Relaxed point defects in Cd2Sb2AsI (C2/c)

Each is one defect in a periodic cell, named by the atoms that it adds and removes. Nearby atoms may have rearranged, and its site needn't be the most stable one. Unless it was free, the lattice is the bulk crystal's, which may come from another functional.

Ag in place of one Cd atom (AgAs16Cd31I16Sb32, charge -1), relaxed in r2SCAN+rVV10:
96
Lattice="-6.8119 10.1118 -8.4153 -6.8119 -10.1118 -8.4153 -10.3224 10.1118 8.5133" pbc="T T T"
Ag -12.047 1.575 -14.31
Sb -13.185 -0.417 -12.894
Sb -17.517 4.544 -12.81
Cd -12.71 3.491 -10.963
As -10.676 -2.874 -10.515
As -14.945 2.171 -10.489
I -14.927 6.479 -10.498
As -19.247 7.243 -10.458
As -10.661 7.232 -10.513
I -10.62 1.421 -10.432
Cd -12.911 -1.479 -10.256
Cd -8.58 3.58 -10.165
Cd -8.559 -6.563 -10.111
Cd -17.148 3.562 -10.09
Sb -9.81 -4.524 -8.644
Sb -14.085 0.501 -8.63
Sb -18.38 5.588 -8.591
Sb -9.827 5.575 -8.636
Sb -8.095 -0.538 -8.175
Sb -12.397 4.511 -8.18
Sb -8.049 9.605 -8.159
Sb -16.675 9.602 -8.114
Cd -9.329 1.493 -6.684
Cd -13.597 6.549 -6.663
Cd -9.28 11.636 -6.665
Cd -17.949 11.644 -6.648
I -7.299 -6.423 -6.317
As -7.236 -2.178 -6.293
I -11.536 -1.432 -6.256
As -11.538 2.881 -6.282
I -15.829 3.626 -6.262
I -7.267 3.631 -6.299
As -15.813 7.935 -6.253
As -7.242 7.949 -6.266
I -11.548 8.689 -6.277
I -20.098 8.678 -6.199
Cd -9.436 -3.579 -5.904
Cd -13.75 1.489 -5.897
Cd -5.176 1.508 -5.925
Cd -18.043 6.571 -5.851
Cd -9.458 6.571 -5.909
Cd -13.746 11.626 -5.869
Sb -14.961 -0.52 -4.357
Sb -6.402 -0.514 -4.418
Sb -10.694 4.543 -4.409
Sb -14.976 9.596 -4.376
Sb -19.247 14.644 -4.373
Sb -19.239 4.53 -4.342
Sb -4.678 -4.544 -3.978
Sb -4.675 5.566 -3.976
Sb -8.978 0.505 -3.948
Sb -13.268 5.564 -3.925
Sb -17.547 10.632 -3.911
Sb -8.973 10.621 -3.948
Cd -5.909 3.55 -2.473
Cd -10.206 8.598 -2.461
Cd -10.206 -1.51 -2.426
Cd -14.501 3.558 -2.397
Cd -18.786 8.606 -2.415
Cd -14.49 13.664 -2.418
I -12.393 1.428 -2.066
I -3.834 1.423 -2.096
As -8.129 2.174 -2.082
I -8.132 6.463 -2.057
As -12.418 7.224 -2.051
As -16.691 2.15 -2.012
I -16.691 6.48 -2.028
I -12.404 11.541 -2.049
As -16.7 12.282 -2.027
I -16.676 16.59 -2.028
Cd -6.056 -1.499 -1.685
Cd -10.336 3.564 -1.676
Cd -14.641 -1.459 -1.573
Cd -14.627 8.606 -1.648
Sb -7.291 0.532 -0.192
Sb -11.553 5.587 -0.165
Sb -15.805 0.591 -0.057
Sb -15.852 10.634 -0.147
Sb -14.102 4.507 0.33
Sb -5.561 4.524 0.266
Sb -9.849 9.579 0.282
Sb -14.136 14.646 0.318
Cd -15.367 6.526 1.795
Cd -6.791 6.558 1.754
Cd -11.074 11.597 1.796
Cd -15.364 16.684 1.815
As -4.714 2.873 2.146
As -13.359 2.839 2.234
I -9.014 3.631 2.165
As -8.995 7.943 2.172
I -13.304 8.679 2.188
As -13.282 12.993 2.193
Cd -11.205 6.571 2.582
Sb -6.463 5.582 4.495
Sb -10.726 10.613 4.522
Cd -11.945 8.609 6.063

Ag in place of one Cd atom (AgAs16Cd31I16Sb32, charge +1), relaxed in r2SCAN+rVV10:
96
Lattice="-6.8119 10.1118 -8.4153 -6.8119 -10.1118 -8.4153 -10.3224 10.1118 8.5133" pbc="T T T"
Ag -12.004 1.563 -14.309
Sb -13.234 -0.447 -12.918
Sb -17.521 4.553 -12.829
Cd -12.726 3.494 -10.981
As -10.668 -2.878 -10.539
I -10.638 1.416 -10.545
As -14.946 2.162 -10.512
I -14.934 6.469 -10.511
As -19.227 7.222 -10.459
As -10.672 7.21 -10.53
Cd -12.884 -1.496 -10.193
Cd -8.582 3.552 -10.168
Cd -8.583 -6.559 -10.106
Cd -17.151 3.546 -10.102
Sb -9.828 -4.514 -8.637
Sb -14.098 0.514 -8.626
Sb -18.376 5.571 -8.583
Sb -9.83 5.559 -8.648
Sb -8.097 -0.524 -8.203
Sb -12.398 4.511 -8.2
Sb -8.128 9.591 -8.191
Sb -16.667 9.596 -8.135
Cd -9.322 1.505 -6.704
Cd -13.607 6.555 -6.687
Cd -17.923 11.644 -6.661
Cd -9.318 11.669 -6.698
I -7.274 -6.453 -6.332
As -7.241 -2.167 -6.32
I -11.548 -1.424 -6.297
As -11.533 2.881 -6.305
I -15.826 3.613 -6.257
I -7.267 3.632 -6.312
As -15.81 7.941 -6.262
As -7.269 7.939 -6.313
I -11.549 8.682 -6.271
I -20.108 8.68 -6.183
Cd -9.44 -3.545 -5.9
Cd -13.729 1.503 -5.865
Cd -5.187 1.518 -5.927
Cd -9.478 6.562 -5.906
Cd -13.756 11.641 -5.882
Cd -18.03 6.587 -5.847
Sb -6.407 -0.516 -4.43
Sb -10.703 4.525 -4.411
Sb -14.97 9.603 -4.385
Sb -19.265 14.634 -4.385
Sb -14.981 -0.51 -4.349
Sb -19.253 4.542 -4.349
Sb -4.692 -4.552 -4.009
Sb -8.982 0.5 -3.969
Sb -4.689 5.563 -3.995
Sb -8.994 10.617 -3.976
Sb -13.272 5.547 -3.946
Sb -17.541 10.626 -3.927
Cd -10.201 -1.522 -2.45
Cd -5.938 3.536 -2.497
Cd -10.225 8.575 -2.477
Cd -14.515 3.541 -2.41
Cd -18.772 8.595 -2.436
Cd -14.49 13.642 -2.438
I -12.43 1.414 -2.05
I -3.848 1.434 -2.098
As -8.141 2.154 -2.087
I -8.128 6.48 -2.119
As -12.428 7.207 -2.07
I -12.4 11.533 -2.063
As -16.707 2.152 -1.966
I -16.699 6.481 -2.04
As -16.7 12.274 -2.038
I -16.688 16.611 -2.029
Cd -6.065 -1.526 -1.696
Cd -10.348 3.526 -1.675
Cd -14.628 8.592 -1.655
Cd -14.612 -1.505 -1.587
Sb -7.284 0.514 -0.201
Sb -11.534 5.586 -0.181
Sb -15.851 10.628 -0.154
Sb -15.878 0.519 -0.027
Sb -5.583 4.551 0.235
Sb -14.087 4.54 0.297
Sb -9.854 9.592 0.262
Sb -14.132 14.645 0.3
Cd -6.808 6.58 1.741
Cd -15.365 6.564 1.764
Cd -11.088 11.613 1.782
Cd -15.365 16.698 1.788
As -4.736 2.901 2.114
I -9.021 3.639 2.15
As -13.344 2.851 2.177
As -9.009 7.956 2.165
I -13.29 8.685 2.197
As -13.293 12.996 2.188
Cd -11.205 6.568 2.589
Sb -6.464 5.577 4.484
Sb -10.735 10.634 4.528
Cd -11.978 8.587 5.986

Ag in place of one Cd atom (AgAs16Cd31I16Sb32, atomic moments summing to 0.5 μB), relaxed in r2SCAN+rVV10:
96
Lattice="-6.8119 10.1118 -8.4153 -6.8119 -10.1118 -8.4153 -10.3224 10.1118 8.5133" pbc="T T T"
Ag -12.011 1.562 -14.293
Sb -13.221 -0.446 -12.904
Sb -17.517 4.554 -12.817
Cd -12.716 3.498 -10.963
As -10.667 -2.875 -10.528
I -10.624 1.42 -10.514
As -14.943 2.166 -10.502
I -14.922 6.475 -10.496
As -19.228 7.233 -10.455
As -10.663 7.223 -10.522
Cd -12.886 -1.485 -10.197
Cd -8.577 3.57 -10.164
Cd -8.573 -6.554 -10.108
Cd -17.147 3.556 -10.096
Sb -9.818 -4.517 -8.637
Sb -14.091 0.517 -8.621
Sb -18.371 5.58 -8.584
Sb -9.827 5.569 -8.643
Sb -8.093 -0.533 -8.185
Sb -12.396 4.507 -8.185
Sb -8.1 9.595 -8.17
Sb -16.671 9.596 -8.117
Cd -9.321 1.496 -6.689
Cd -13.6 6.551 -6.672
Cd -9.305 11.655 -6.676
Cd -17.931 11.642 -6.65
I -7.284 -6.446 -6.298
As -7.237 -2.172 -6.3
I -11.544 -1.423 -6.276
As -11.53 2.881 -6.288
I -7.266 3.633 -6.305
As -15.809 7.936 -6.251
As -7.258 7.935 -6.294
I -11.549 8.687 -6.267
I -15.826 3.618 -6.247
I -20.101 8.681 -6.191
Cd -9.439 -3.558 -5.9
Cd -13.732 1.5 -5.869
Cd -5.181 1.514 -5.924
Cd -9.474 6.563 -5.91
Cd -13.752 11.635 -5.875
Cd -18.035 6.58 -5.848
Sb -6.4 -0.513 -4.421
Sb -10.695 4.535 -4.406
Sb -14.97 9.602 -4.377
Sb -19.252 14.642 -4.373
Sb -14.971 -0.511 -4.347
Sb -19.245 4.54 -4.341
Sb -4.685 -4.55 -3.99
Sb -8.978 0.503 -3.955
Sb -4.685 5.566 -3.984
Sb -8.992 10.617 -3.96
Sb -13.268 5.557 -3.934
Sb -17.542 10.632 -3.915
Cd -5.922 3.544 -2.479
Cd -10.214 8.584 -2.459
Cd -10.193 -1.515 -2.431
Cd -14.502 3.55 -2.404
Cd -18.77 8.603 -2.419
Cd -14.486 13.652 -2.422
I -12.407 1.422 -2.063
I -3.837 1.431 -2.091
As -8.134 2.166 -2.083
I -8.122 6.475 -2.09
As -12.423 7.217 -2.059
I -12.396 11.536 -2.057
As -16.697 2.159 -1.977
I -16.687 6.481 -2.03
As -16.697 12.281 -2.03
I -16.673 16.603 -2.016
Cd -6.056 -1.508 -1.689
Cd -10.339 3.549 -1.673
Cd -14.625 8.605 -1.651
Cd -14.613 -1.481 -1.583
Sb -7.286 0.524 -0.196
Sb -11.545 5.588 -0.171
Sb -15.847 10.635 -0.148
Sb -15.85 0.548 -0.034
Sb -14.098 4.521 0.317
Sb -5.576 4.542 0.254
Sb -9.851 9.586 0.279
Sb -14.128 14.642 0.314
Cd -15.365 6.543 1.787
Cd -6.8 6.57 1.756
Cd -11.079 11.605 1.796
Cd -15.358 16.69 1.8
As -4.727 2.892 2.134
As -13.343 2.848 2.207
I -9.017 3.638 2.157
As -9.002 7.951 2.178
I -13.3 8.684 2.207
As -13.285 12.993 2.199
Cd -11.207 6.57 2.584
Sb -6.464 5.582 4.496
Sb -10.73 10.63 4.537
Cd -11.957 8.596 6.025

One Sb vacancy (As10Cd20I10Sb19, net moment 1 μB), relaxed in r2SCAN+rVV10:
59
Lattice="0 -10.1118 0 10.3224 0 -8.5133 0.7731 15.1677 16.9042" pbc="T T T"
I 9.894 -6.452 -6.455
As 9.888 -2.157 -6.368
Cd 7.682 -3.551 -6.029
Sb 6.406 -5.542 -4.529
Sb 8.062 0.619 -3.985
Cd 6.905 -1.439 -2.457
I 4.672 -8.672 -2.205
As 4.7 -2.874 -2.185
I 9.054 -3.552 -2.121
As 8.95 1.926 -1.892
Cd 6.911 -6.566 -1.835
Cd 2.505 -1.484 -1.748
Sb 5.569 -4.555 -0.35
Sb 1.273 0.542 -0.258
Sb 7.706 -0.204 0.036
Sb 2.997 -5.549 0.191
Cd 6.064 1.467 1.522
Cd 10.222 6.579 1.569
Cd 1.789 -3.55 1.779
As 8.071 -2.077 1.907
I 3.809 -1.373 2.039
As 3.88 2.865 2.01
I 8.195 3.641 2.054
Cd 5.881 -3.494 2.341
Cd 1.667 1.514 2.491
Cd 10.234 1.53 2.635
Sb 4.724 4.527 3.876
Sb 8.949 9.526 3.888
Sb 0.289 -0.419 4.018
Sb 6.422 0.551 4.34
Sb 10.677 5.674 4.348
Sb 2.115 -4.688 4.421
Cd 5.23 8.59 5.8
Cd 9.426 3.648 5.869
Cd 0.718 3.438 6.004
I 2.96 1.41 6.241
As 7.246 2.194 6.24
As 3.055 7.146 6.165
I 7.276 6.467 6.318
Cd 0.9 -1.531 6.594
Cd 5.012 3.531 6.632
Cd 9.314 8.63 6.671
Sb 3.81 5.572 8.128
Sb 8.054 10.658 8.133
Sb 1.227 4.574 8.639
Sb 5.48 9.599 8.57
Sb 9.807 4.549 8.65
I 1.524 9.099 9.418
Cd 4.283 11.629 10.086
Cd 8.61 6.598 10.152
As 2.067 2.896 10.485
I 6.341 3.657 10.475
As 6.378 7.992 10.468
Cd 4.413 6.321 10.897
Sb 2.885 4.535 12.395
Sb 4.608 10.648 12.825
Cd 3.439 8.632 14.39
I 1.168 11.583 14.69
As 1.213 7.272 14.776

Te in place of one I atom (As8Cd16I7Sb16Te, charge +1), relaxed in r2SCAN+rVV10:
48
Lattice="-6.8119 0 -8.4153 8.5671 -10.1118 -0.049 -8.5671 -10.1118 0.049" pbc="T T T"
Sb -3.815 -15.74 -8.191
Sb -8.094 -10.61 -8.158
Sb 0.43 -10.649 -8.202
Sb -3.796 -5.615 -8.158
Te -7.369 -16.412 -6.917
Cd -5.08 -13.665 -6.832
Cd -9.366 -8.557 -6.67
Cd -0.652 -8.485 -6.723
Cd -5.009 -3.493 -6.669
I -11.459 -11.543 -6.374
I -2.974 -11.534 -6.4
I -7.257 -6.442 -6.392
As -3.061 -17.374 -6.254
As -7.252 -12.289 -6.304
As 1.32 -12.281 -6.332
As -2.986 -7.273 -6.291
Cd -5.481 -18.482 -6.044
Cd -0.911 -13.645 -5.935
Cd -5.236 -8.595 -5.919
Cd -9.372 -13.739 -5.791
Sb 2.199 -10.56 -4.505
Sb -2.199 -15.681 -4.378
Sb -6.434 -10.633 -4.424
Sb -2.069 -5.649 -4.412
Sb -4.775 -14.696 -4.004
Sb -9.023 -9.633 -3.984
Sb -0.402 -9.609 -4.019
Sb -4.619 -4.567 -3.952
Cd -1.626 -11.622 -2.486
Cd -5.855 -6.601 -2.462
Cd 2.699 -6.642 -2.496
Cd -1.59 -1.542 -2.454
As -3.873 -12.99 -2.19
As -8.075 -7.982 -2.163
As 0.461 -7.965 -2.128
As -3.805 -2.902 -2.07
I 0.431 -13.748 -1.993
I -3.848 -8.761 -1.999
I 0.424 -3.708 -1.994
I 4.821 -8.655 -1.93
Cd 2.559 -11.603 -1.792
Cd -6.09 -11.664 -1.708
Cd -1.769 -6.635 -1.671
Cd -1.537 -16.643 -1.387
Sb 1.322 -9.602 -0.252
Sb -3.067 -14.51 -0.208
Sb -7.3 -9.614 -0.232
Sb -2.982 -4.571 -0.194

Te in place of one I atom (As16Cd32I15Sb32Te, charge -1), relaxed in r2SCAN+rVV10:
96
Lattice="-6.8119 10.1118 -8.4153 -6.8119 -10.1118 -8.4153 -10.3224 10.1118 8.5133" pbc="T T T"
Cd -12.233 1.774 -14.354
Sb -13.207 -0.45 -12.876
Sb -17.536 4.517 -12.808
Cd -12.777 3.535 -10.966
As -10.684 -2.866 -10.525
I -10.656 1.436 -10.515
As -14.964 2.157 -10.486
I -14.922 6.48 -10.5
As -19.235 7.222 -10.468
As -10.652 7.229 -10.517
Cd -12.895 -1.472 -10.188
Cd -8.598 3.567 -10.158
Cd -17.161 3.56 -10.095
Cd -8.496 -6.557 -9.96
Sb -9.819 -4.492 -8.626
Sb -14.091 0.514 -8.611
Sb -18.372 5.588 -8.579
Sb -9.829 5.573 -8.636
Sb -8.115 -0.529 -8.174
Sb -12.401 4.515 -8.174
Sb -16.669 9.57 -8.121
Sb -8.103 9.622 -8.142
Cd -9.33 1.499 -6.669
Cd -9.118 11.83 -6.667
Cd -13.589 6.555 -6.649
Cd -17.914 11.602 -6.629
Te -7.285 -6.283 -6.381
As -7.24 -2.153 -6.289
As -11.536 2.887 -6.275
I -7.265 3.634 -6.288
As -7.241 7.949 -6.29
I -11.544 8.688 -6.267
I -11.517 -1.449 -6.224
I -15.826 3.612 -6.234
As -15.821 7.918 -6.239
I -20.111 8.691 -6.193
Cd -9.345 -3.668 -5.863
Cd -13.732 1.483 -5.867
Cd -5.164 1.517 -5.919
Cd -9.458 6.576 -5.903
Cd -13.733 11.62 -5.86
Cd -18.056 6.558 -5.82
Sb -14.971 -0.532 -4.361
Sb -6.386 -0.505 -4.413
Sb -10.686 4.546 -4.403
Sb -14.969 9.588 -4.372
Sb -19.273 14.641 -4.364
Sb -19.22 4.511 -4.291
Sb -4.705 -4.535 -3.984
Sb -4.666 5.547 -3.966
Sb -8.993 10.634 -3.972
Sb -8.965 0.509 -3.944
Sb -13.261 5.563 -3.919
Sb -17.539 10.619 -3.899
Cd -10.206 -1.52 -2.453
Cd -10.198 8.602 -2.468
Cd -14.482 3.543 -2.405
Cd -5.895 3.548 -2.44
Cd -18.782 8.596 -2.407
Cd -14.501 13.659 -2.408
I -12.382 1.423 -2.068
I -3.799 1.445 -2.092
As -8.117 2.169 -2.072
I -8.109 6.476 -2.103
As -16.677 2.146 -2.031
I -16.685 6.474 -2.026
As -12.41 7.222 -2.044
I -12.413 11.531 -2.037
As -16.711 12.281 -2.02
I -16.686 16.568 -2.024
Cd -6.042 -1.499 -1.681
Cd -10.319 3.561 -1.679
Cd -14.633 -1.51 -1.618
Cd -14.623 8.605 -1.637
Sb -7.288 0.52 -0.183
Sb -11.525 5.585 -0.166
Sb -15.832 0.527 -0.119
Sb -15.865 10.633 -0.138
Sb -14.09 4.515 0.31
Sb -5.56 4.523 0.287
Sb -9.847 9.566 0.289
Sb -14.127 14.645 0.327
Cd -15.433 6.473 1.779
Cd -6.768 6.57 1.767
Cd -11.083 11.586 1.802
Cd -15.353 16.673 1.834
As -4.7 2.844 2.136
As -13.319 2.845 2.205
I -9.029 3.613 2.191
As -8.998 7.919 2.175
I -13.323 8.662 2.194
As -13.273 13.004 2.212
Cd -11.229 6.569 2.583
Sb -6.477 5.563 4.495
Sb -10.736 10.6 4.524
Cd -11.936 8.608 6.09

Te in place of one I atom (As16Cd32I15Sb32Te, atomic moments summing to 0.5 μB), relaxed in r2SCAN+rVV10:
96
Lattice="-6.8119 10.1118 -8.4153 -6.8119 -10.1118 -8.4153 -10.3224 10.1118 8.5133" pbc="T T T"
Cd -12.25 1.762 -14.462
Sb -13.224 -0.412 -12.901
Sb -17.507 4.516 -12.803
Cd -12.736 3.519 -10.898
As -10.686 -2.842 -10.56
I -10.654 1.418 -10.473
As -14.957 2.165 -10.48
I -14.931 6.487 -10.458
As -10.672 7.206 -10.533
As -19.213 7.216 -10.448
Cd -12.897 -1.454 -10.204
Cd -17.146 3.565 -10.054
Cd -8.598 3.556 -10.145
Cd -8.349 -6.52 -9.699
Sb -9.875 -4.399 -8.601
Sb -14.102 0.508 -8.609
Sb -9.825 5.575 -8.64
Sb -18.37 5.587 -8.544
Sb -8.111 -0.522 -8.166
Sb -12.391 4.53 -8.165
Sb -8.11 9.587 -8.172
Sb -16.671 9.581 -8.113
Te -7.34 -6.325 -6.718
Cd -9.33 1.51 -6.67
Cd -13.606 6.565 -6.659
Cd -9.21 11.745 -6.689
Cd -17.931 11.603 -6.629
As -7.228 -2.146 -6.283
As -11.541 2.886 -6.281
I -15.825 3.617 -6.276
I -7.26 3.637 -6.321
As -7.24 7.953 -6.295
I -11.542 8.683 -6.302
I -11.532 -1.421 -6.238
As -15.823 7.932 -6.232
I -20.104 8.684 -6.194
Cd -13.743 1.497 -5.869
Cd -5.167 1.533 -5.923
Cd -9.458 6.578 -5.908
Cd -13.761 11.644 -5.862
Cd -9.373 -3.596 -5.821
Cd -18.043 6.558 -5.781
Sb -14.999 -0.519 -4.376
Sb -6.373 -0.494 -4.404
Sb -10.689 4.545 -4.41
Sb -14.965 9.597 -4.365
Sb -19.295 14.632 -4.37
Sb -19.211 4.503 -4.219
Sb -4.731 -4.559 -4
Sb -4.657 5.528 -3.96
Sb -9.008 10.657 -3.969
Sb -8.953 0.513 -3.943
Sb -13.259 5.571 -3.925
Sb -17.532 10.632 -3.893
Cd -10.196 8.603 -2.476
Cd -10.192 -1.509 -2.439
Cd -14.451 3.526 -2.417
Cd -5.873 3.513 -2.427
Cd -18.762 8.604 -2.401
Cd -14.484 13.656 -2.383
As -16.661 2.132 -2.059
As -8.11 2.166 -2.063
I -8.105 6.492 -2.101
I -12.376 1.414 -2.034
I -3.749 1.495 -1.965
I -16.683 6.495 -1.975
As -12.403 7.225 -2.048
I -12.411 11.539 -1.99
As -16.704 12.29 -2.009
I -16.691 16.567 -2.011
Cd -6.034 -1.494 -1.669
Cd -10.314 3.556 -1.682
Cd -14.618 -1.536 -1.647
Cd -14.598 8.623 -1.624
Sb -15.844 0.488 -0.16
Sb -7.29 0.515 -0.174
Sb -11.514 5.585 -0.177
Sb -15.867 10.635 -0.131
Sb -14.081 4.537 0.287
Sb -5.578 4.55 0.283
Sb -9.857 9.576 0.276
Sb -14.121 14.651 0.347
Cd -15.41 6.507 1.758
Cd -6.787 6.59 1.791
Cd -11.093 11.609 1.766
Cd -15.356 16.679 1.836
As -4.724 2.872 2.133
I -9.04 3.624 2.147
I -13.313 8.669 2.139
As -13.34 2.855 2.179
As -9.021 7.929 2.164
As -13.269 13.019 2.246
Cd -11.245 6.564 2.575
Sb -6.445 5.554 4.51
Sb -10.764 10.605 4.501
Cd -11.954 8.58 6.053

One Cd vacancy (As10Cd19I10Sb20, net moment 0.7 μB), relaxed in r2SCAN+rVV10:
59
Lattice="0 -10.1118 0 10.3224 0 -8.5133 0.7731 15.1677 16.9042" pbc="T T T"
I 9.871 -6.396 -6.397
As 9.898 -2.189 -6.407
Cd 7.72 -3.625 -6.044
Sb 6.401 -5.557 -4.508
Sb 8.189 0.47 -4.04
Cd 6.903 -1.525 -2.471
I 9.013 -3.643 -2.175
I 4.735 1.415 -2.186
As 9.022 2.178 -2.209
As 4.674 -2.888 -2.114
Cd 6.802 -6.569 -1.805
Cd 2.478 -1.448 -1.626
Sb 5.566 -4.564 -0.278
Sb 9.843 0.565 -0.298
Sb 1.381 0.655 -0.099
Sb 7.277 -0.454 0.212
Sb 3.028 -5.657 0.265
Cd 1.778 -3.568 1.648
Cd 5.906 1.606 1.657
Cd 10.331 6.537 1.673
As 8.126 -2.162 2.042
I 3.837 -1.414 2.111
I 8.139 3.637 2.05
As 3.605 2.751 2.19
Cd 5.9 -3.528 2.442
Cd 10.214 1.53 2.475
Sb 4.677 4.499 3.868
Sb 8.98 9.585 3.929
Sb 0.426 -0.525 3.951
Sb 2.14 -4.519 4.423
Sb 6.426 0.54 4.391
Sb 10.702 5.557 4.41
Cd 0.926 3.525 5.865
Cd 5.201 8.623 5.899
Cd 9.47 3.567 5.967
I 2.973 1.408 6.335
As 7.245 2.188 6.286
I 7.256 6.472 6.295
As 2.981 7.242 6.305
Cd 5.022 3.581 6.602
Cd 9.365 8.589 6.678
Cd 0.77 -1.534 6.823
Sb 8.093 10.624 8.135
Sb 3.803 5.567 8.175
Sb 1.236 4.521 8.655
Sb 9.915 4.611 8.668
Sb 5.536 9.581 8.658
Cd 4.339 11.646 10.142
Cd 8.68 6.66 10.162
As 2.105 2.886 10.54
I 6.407 3.636 10.517
As 6.38 7.923 10.531
I 2.086 8.687 10.497
Cd 4.163 6.544 10.92
Sb 2.943 4.518 12.442
Sb 4.61 10.647 12.895
Cd 3.403 8.625 14.418
As 1.235 7.194 14.803
I 1.204 11.534 14.787
